Relaxed point defects in HfPt3 (Pm-3m)

Each is one defect in a periodic cell, named by the atoms that it adds and removes. Nearby atoms may have rearranged, and its site needn't be the most stable one. Unless it was free, the lattice is the bulk crystal's, which may come from another functional.

One Pt vacancy (Hf12Pt35), relaxed in r2SCAN:
47
Lattice="4.0067 8.0135 4.0067 4.0067 4.0067 -8.0135 -8.0135 4.0067 4.0067" pbc="T T T"
Hf 4.009 4.061 -7.956
Pt 2.018 4.018 -6.012
Pt 0.026 6.008 -6.013
Pt 5.995 8.002 -6.009
Hf 4.005 7.96 -4.064
Pt -1.993 6.018 -4.003
Pt 2.018 6.007 -4.021
Hf 0 8.013 -4.007
Pt 6.01 10.017 -4.007
Pt 0 2.002 -1.982
Pt -2.008 4.005 -1.993
Pt 2.003 4.007 -2.003
Pt -4.007 6.031 -2.003
Pt -0.001 5.983 -1.98
Pt 4.006 6.012 -2.025
Pt -2.019 8.026 -2.003
Pt 1.988 8.004 -2.011
Pt -0.026 10.019 -2
Pt 3.997 9.99 -2.02
Pt 2.003 12.02 -2.003
Hf -4.009 8.067 -0.054
Pt -1.976 2.003 0.022
Hf -4.011 4.013 -0.003
Pt -2.003 6.01 0
Pt 2.013 6.002 0.004
Hf 0.004 8.007 0.003
Hf 4.007 8.013 0
Pt -2.03 10.017 -0.022
Pt 2.004 10.013 0
Pt 6.001 10.025 -0.004
Hf 0.004 12.027 0.006
Hf 4.004 12.014 0
Hf 0.002 3.953 0.054
Pt -5.995 4.016 2.011
Pt -1.988 3.994 2.003
Pt -4.006 6.037 1.98
Pt 0 5.989 2.003
Pt -1.999 8.015 1.993
Pt 2 8.014 2.015
Pt 0 10.017 2.003
Pt -2 12.02 1.992
Pt -6.025 6.013 4.021
Pt -2.014 6.003 4.003
Hf -4.004 8.02 4.007
Hf -0.004 8.007 4.001
Pt -2.004 10.021 4.007
Pt -3.997 10.044 6.027
